Relaxed surfaces of MgAg2Cd2 (C2/m)

Miller indices refer to the conventional cell with roughly a = 9.1 Å, b = 4.4 Å, c = 6.4 Å, beta = 129.8°. A slab's termination, or an adsorbate's site, needn't be the most stable one. Unless it was free, the lattice is the bulk crystal's, which may come from another functional.

A (11-2) slab (6 Ag, 6 Cd and 3 Mg atoms), relaxed in r2SCAN:
15
Lattice="4.9192 0 0 2.4311 7.8863 0 0 0 19.4053" pbc="T T F"
Cd 4.843 3.117 7.023
Mg 7.305 7.867 7.112
Cd 2.402 4.721 7.197
Ag 2.386 1.572 7.348
Ag 4.849 6.305 7.313
Ag 2.882 6.302 9.633
Cd 5.355 1.651 9.713
Mg 5.351 4.761 9.703
Cd 5.347 7.871 9.693
Ag 2.901 3.221 9.773
Ag 0.965 0.064 12.057
Ag 5.853 3.217 12.093
Cd 3.38 4.801 12.209
Mg 3.396 1.655 12.293
Cd 5.859 6.405 12.382

A (11-2) slab with H added as an adsorbate (12 Ag, 12 Cd, 1 H and 6 Mg atoms), relaxed in r2SCAN with the first 20 atoms held:
31
Lattice="-2.4881 7.8863 0 -9.8383 0 0 0 0 19.4053" pbc="T T F"
Cd -9.915 3.117 5.773
Cd -4.996 3.117 5.773
Cd -7.436 4.721 5.947
Cd -2.517 4.721 5.947
Mg -7.452 7.867 5.862
Mg -2.533 7.867 5.862
Ag -7.452 1.572 6.098
Ag -2.533 1.572 6.098
Ag -9.908 6.305 6.063
Ag -4.989 6.305 6.063
Ag -6.957 6.302 8.383
Ag -2.038 6.302 8.383
Cd -9.411 7.871 8.443
Cd -4.492 7.871 8.443
Cd -9.402 1.651 8.463
Cd -4.483 1.651 8.463
Ag -6.937 3.221 8.523
Ag -2.018 3.221 8.523
Mg -9.407 4.761 8.453
Mg -4.488 4.761 8.453
Ag -3.977 0.051 10.829
Ag -4.014 3.23 10.851
Ag -8.962 3.291 10.884
Ag -11.409 7.864 10.867
Mg -6.433 1.664 10.989
Mg -1.598 1.671 11.047
Cd -6.501 4.773 10.966
Cd -1.592 4.843 10.961
Cd -8.915 6.397 11.165
Cd -4.07 6.366 11.159
H -9.493 1.621 11.686

A (11-2) slab with H added as an adsorbate (12 Ag, 12 Cd, 1 H and 6 Mg atoms), relaxed in r2SCAN with the first 20 atoms held:
31
Lattice="-2.4881 7.8863 0 -9.8383 0 0 0 0 19.4053" pbc="T T F"
Cd -9.915 3.117 5.773
Cd -4.996 3.117 5.773
Cd -7.436 4.721 5.947
Cd -2.517 4.721 5.947
Mg -7.452 7.867 5.862
Mg -2.533 7.867 5.862
Ag -7.452 1.572 6.098
Ag -2.533 1.572 6.098
Ag -9.908 6.305 6.063
Ag -4.989 6.305 6.063
Ag -6.957 6.302 8.383
Ag -2.038 6.302 8.383
Cd -9.411 7.871 8.443
Cd -4.492 7.871 8.443
Cd -9.402 1.651 8.463
Cd -4.483 1.651 8.463
Ag -6.937 3.221 8.523
Ag -2.018 3.221 8.523
Mg -9.407 4.761 8.453
Mg -4.488 4.761 8.453
Ag -8.855 0.045 10.762
Ag -4.011 3.265 10.842
Ag -4.004 0.122 10.892
Ag -8.927 3.189 10.86
Cd -6.5 4.787 10.931
Mg -6.463 1.672 11.027
Mg -1.529 1.702 11.05
Cd -11.346 4.814 10.978
Cd -3.978 6.311 11.126
Cd -8.875 6.403 11.158
H -2.381 0.091 11.899

A (11-2) slab with Cl added as an adsorbate (12 Ag, 12 Cd, 1 Cl and 6 Mg atoms), relaxed in r2SCAN with the first 20 atoms held:
31
Lattice="-2.4881 7.8863 0 -9.8383 0 0 0 0 19.4053" pbc="T T F"
Cd -9.915 3.117 5.773
Cd -4.996 3.117 5.773
Cd -7.436 4.721 5.947
Cd -2.517 4.721 5.947
Mg -7.452 7.867 5.862
Mg -2.533 7.867 5.862
Ag -7.452 1.572 6.098
Ag -2.533 1.572 6.098
Ag -9.908 6.305 6.063
Ag -4.989 6.305 6.063
Ag -6.957 6.302 8.383
Ag -2.038 6.302 8.383
Cd -9.411 7.871 8.443
Cd -4.492 7.871 8.443
Cd -9.402 1.651 8.463
Cd -4.483 1.651 8.463
Ag -6.937 3.221 8.523
Ag -2.018 3.221 8.523
Mg -9.407 4.761 8.453
Mg -4.488 4.761 8.453
Ag -3.958 0.018 10.762
Ag -8.849 0.061 10.809
Ag -8.856 3.251 10.797
Ag -4.037 3.279 10.798
Cd -11.308 4.904 10.913
Mg -6.442 1.648 11.03
Cd -6.445 4.817 10.986
Cd -3.97 6.403 11.11
Mg -1.461 1.598 11.182
Cd -8.864 6.423 11.197
Cl -2.188 2.97 12.956

A (11-2) slab with Cl added as an adsorbate (12 Ag, 12 Cd, 1 Cl and 6 Mg atoms), relaxed in r2SCAN with the first 20 atoms held:
31
Lattice="-2.4881 7.8863 0 -9.8383 0 0 0 0 19.4053" pbc="T T F"
Cd -9.915 3.117 5.773
Cd -4.996 3.117 5.773
Cd -7.436 4.721 5.947
Cd -2.517 4.721 5.947
Mg -7.452 7.867 5.862
Mg -2.533 7.867 5.862
Ag -7.452 1.572 6.098
Ag -2.533 1.572 6.098
Ag -9.908 6.305 6.063
Ag -4.989 6.305 6.063
Ag -6.957 6.302 8.383
Ag -2.038 6.302 8.383
Cd -9.411 7.871 8.443
Cd -4.492 7.871 8.443
Cd -9.402 1.651 8.463
Cd -4.483 1.651 8.463
Ag -6.937 3.221 8.523
Ag -2.018 3.221 8.523
Mg -9.407 4.761 8.453
Mg -4.488 4.761 8.453
Ag -3.941 0.017 10.732
Ag -9.023 0.019 10.758
Ag -4.017 3.226 10.827
Ag -8.968 3.25 10.809
Cd -6.458 4.799 10.946
Mg -1.589 1.676 11.035
Cd -1.616 4.8 10.951
Mg -6.445 1.752 11.146
Cd -8.927 6.259 11.123
Cd -4.032 6.374 11.239
Cl -6.939 0.338 12.968

A (11-2) slab (6 Ag, 6 Cd and 3 Mg atoms), relaxed in RPBE:
15
Lattice="5.0627 0 0 2.5244 8.0783 0 0 0 19.5415" pbc="T T F"
Cd 4.977 3.157 6.971
Cd 2.467 4.849 7.148
Mg 7.526 8.036 7.189
Ag 2.443 1.549 7.284
Ag 4.989 6.469 7.271
Ag 3.007 6.413 9.735
Cd 5.538 8.031 9.739
Cd 5.539 1.702 9.803
Ag 3.006 3.32 9.806
Mg 5.538 4.866 9.771
Ag 1.046 0.105 12.258
Ag 1.025 3.264 12.271
Mg 3.55 1.696 12.353
Cd 3.546 4.884 12.394
Cd 6.1 6.576 12.571

A (11-2) slab with O added as an adsorbate (6 Ag, 6 Cd, 3 Mg and 1 O atoms), relaxed in RPBE with the first 10 atoms held:
16
Lattice="5.0627 0 0 2.5244 8.0783 0 0 0 19.5415" pbc="T T F"
Cd 4.977 3.157 5.721
Cd 2.467 4.849 5.898
Mg 7.526 8.036 5.939
Ag 2.443 1.549 6.034
Ag 4.989 6.469 6.021
Mg 5.538 4.866 8.521
Ag 3.007 6.413 8.485
Cd 5.538 8.031 8.489
Cd 5.539 1.702 8.553
Ag 3.006 3.32 8.556
Ag 3.687 8.068 10.813
Ag 1.157 3.388 10.988
Cd 3.643 4.817 11.148
Mg 3.601 1.754 11.271
Cd 6.106 6.353 11.52
O 4.35 0.197 12.069

A (11-2) slab with O added as an adsorbate (6 Ag, 6 Cd, 3 Mg and 1 O atoms), relaxed in RPBE with the first 10 atoms held:
16
Lattice="5.0627 0 0 2.5244 8.0783 0 0 0 19.5415" pbc="T T F"
Cd 4.977 3.157 5.721
Cd 2.467 4.849 5.898
Mg 7.526 8.036 5.939
Ag 2.443 1.549 6.034
Ag 4.989 6.469 6.021
Mg 5.538 4.866 8.521
Ag 3.007 6.413 8.485
Cd 5.538 8.031 8.489
Cd 5.539 1.702 8.553
Ag 3.006 3.32 8.556
Ag 3.653 7.991 10.821
Ag 6.103 3.469 10.978
Cd 3.582 4.891 11.127
Mg 3.607 1.827 11.234
Cd 6.261 6.407 11.684
O 2.978 0.278 12.125

A (11-2) slab with O added as an adsorbate (6 Ag, 6 Cd, 3 Mg and 1 O atoms), relaxed in RPBE with the first 10 atoms held:
16
Lattice="5.0627 0 0 2.5244 8.0783 0 0 0 19.5415" pbc="T T F"
Cd 4.977 3.157 5.721
Cd 2.467 4.849 5.898
Mg 7.526 8.036 5.939
Ag 2.443 1.549 6.034
Ag 4.989 6.469 6.021
Mg 5.538 4.866 8.521
Ag 3.007 6.413 8.485
Cd 5.538 8.031 8.489
Cd 5.539 1.702 8.553
Ag 3.006 3.32 8.556
Ag 1.205 3.396 10.889
Ag 3.704 8.002 10.913
Mg 3.758 1.573 11.331
Cd 6.306 6.568 11.326
Cd 3.882 4.992 11.504
O 3.05 3.122 12.161

A (11-2) slab with CO added as an adsorbate (6 Ag, 1 C, 6 Cd, 3 Mg and 1 O atoms), relaxed in RPBE with the first 10 atoms held:
17
Lattice="5.0627 0 0 2.5244 8.0783 0 0 0 19.5415" pbc="T T F"
Cd 4.977 3.157 5.721
Cd 2.467 4.849 5.898
Mg 7.526 8.036 5.939
Ag 2.443 1.549 6.034
Ag 4.989 6.469 6.021
Mg 5.538 4.866 8.521
Ag 3.007 6.413 8.485
Cd 5.538 8.031 8.489
Cd 5.539 1.702 8.553
Ag 3.006 3.32 8.556
Ag 1.034 0.065 10.974
Ag 6.075 3.296 11.006
Cd 3.535 4.902 11.138
Mg 3.537 1.703 11.191
Cd 6.084 6.558 11.368
C 3.508 1.841 13.478
O 3.504 1.907 14.624

A (11-2) slab with CO added as an adsorbate (6 Ag, 1 C, 6 Cd, 3 Mg and 1 O atoms), relaxed in RPBE with the first 10 atoms held:
17
Lattice="5.0627 0 0 2.5244 8.0783 0 0 0 19.5415" pbc="T T F"
Cd 4.977 3.157 5.721
Cd 2.467 4.849 5.898
Mg 7.526 8.036 5.939
Ag 2.443 1.549 6.034
Ag 4.989 6.469 6.021
Mg 5.538 4.866 8.521
Ag 3.007 6.413 8.485
Cd 5.538 8.031 8.489
Cd 5.539 1.702 8.553
Ag 3.006 3.32 8.556
Ag 1.003 0.105 11.047
Ag 6.048 3.26 11.071
Mg 3.511 1.702 11.173
Cd 3.503 4.886 11.18
Cd 6.046 6.574 11.4
O 2.213 1.931 15.798
C 1.322 2.554 16.142
